Relaxed crystal structures

RbAuCl2 (C2/m), relaxed in r2SCAN+rVV10:
{"group": "C2/m", "cell": {"a": 5.753, "b": 5.789, "c": 7.795, "beta": 113.61}, "sites": [["Au", "2a", 0, 0, 0], ["Rb", "2c", 0, 0, 0.5], ["Cl", "4i", 0.367, 0, 0.2635]]}

RbLiAu2Te2 (Cmme), relaxed in r2SCAN+rVV10:
{"group": "Cmme", "cell": {"a": 7.167, "b": 17.337, "c": 5.829}, "sites": [["Li", "4a", 0.25, 0, 0], ["Rb", "4g", 0, 0.25, 0.711], ["Au", "8k", 0.25, 0.0849, 0.5], ["Te", "8m", 0, 0.1114, 0.1851]]}

Rb2MgAu4Te4 (C222), relaxed in r2SCAN+rVV10:
{"group": "C222", "cell": {"a": 5.978, "b": 17.219, "c": 6.972}, "sites": [["Mg", "2a", 0, 0, 0], ["Rb", "4k", 0.25, 0.25, 0.7615], ["Au", "4h", 0, 0.0988, 0.5], ["Au", "4h", 0.5, 0.0834, 0.5], ["Te", "8l", 0.2544, 0.1114, 0.1953]]}

RbCuAu2Te2 (Cmme), relaxed in r2SCAN+rVV10:
{"group": "Cmme", "cell": {"a": 5.614, "b": 16.925, "c": 7.136}, "sites": [["Cu", "4a", 0.25, 0, 0], ["Rb", "4g", 0, 0.25, 0.7646], ["Au", "8k", 0.25, 0.0878, 0.5], ["Te", "8m", 0, 0.1068, 0.1872]]}

Rb2CdAu4Te4 (C222), relaxed in r2SCAN+rVV10:
{"group": "C222", "cell": {"a": 5.952, "b": 17.28, "c": 7.066}, "sites": [["Cd", "2a", 0, 0, 0], ["Rb", "4k", 0.25, 0.25, 0.7672], ["Au", "4h", 0, 0.1044, 0.5], ["Au", "4h", 0.5, 0.0829, 0.5], ["Te", "8l", 0.2557, 0.1124, 0.1993]]}

Rb2BaAu4Te4 (Pmm2), relaxed in r2SCAN:
{"group": "Pmm2", "cell": {"a": 5.794, "b": 9.902, "c": 7.195}, "sites": [["Ba", "1a", 0, 0, 0.69], ["Rb", "1b", 0, 0.5, 0.7686], ["Rb", "1d", 0.5, 0.5, 0.3218], ["Te", "2g", 0, 0.2486, 0.3365], ["Te", "2h", 0.5, 0.2315, 0.7295], ["Au", "4i", 0.2525, 0.2265, 0.0371]]}

RbNaAu2Te2 (Pmma), relaxed in r2SCAN+rVV10:
{"group": "Pmma", "cell": {"a": 5.684, "b": 9.328, "c": 7.094}, "sites": [["Rb", "2e", 0.25, 0, 0.2717], ["Na", "2f", 0.25, 0.5, 0.3184], ["Au", "4g", 0, 0.2947, 0], ["Te", "4k", 0.25, 0.2713, 0.6894]]}

RbKAu2Te2 (Pmma), relaxed in r2SCAN+rVV10:
{"group": "Pmma", "cell": {"a": 5.772, "b": 9.826, "c": 7.243}, "sites": [["Rb", "2e", 0.25, 0, 0.2874], ["K", "2f", 0.25, 0.5, 0.2972], ["Au", "4g", 0, 0.2614, 0], ["Te", "4k", 0.25, 0.2579, 0.6969]]}

RbKAu2Te2 (Pmma), relaxed in r2SCAN:
{"group": "Pmma", "cell": {"a": 5.84, "b": 10.028, "c": 7.313}, "sites": [["Rb", "2e", 0.25, 0, 0.2862], ["K", "2f", 0.25, 0.5, 0.2943], ["Au", "4g", 0, 0.2606, 0], ["Te", "4k", 0.25, 0.2574, 0.7015]]}

RbKAu2Te2 (P-3m1), relaxed in r2SCAN+rVV10:
{"group": "P-3m1", "cell": {"a": 4.712, "c": 9.878}, "sites": [["Rb", "1a", 0, 0, 0], ["K", "1b", 0, 0, 0.5], ["Au", "2d", "1/3", "2/3", 0.2609], ["Te", "2d", "1/3", "2/3", 0.7404]]}

RbKAu2Te2 (Amm2), relaxed in r2SCAN+rVV10:
{"group": "Amm2", "cell": {"a": 7.185, "b": 6.993, "c": 8.484}, "sites": [["Au", "4c", 0.2497, 0, 0], ["Te", "2a", 0, 0, 0.221], ["Te", "2b", 0.5, 0, 0.7797], ["K", "2a", 0, 0, 0.6547], ["Rb", "2b", 0.5, 0, 0.3564]]}
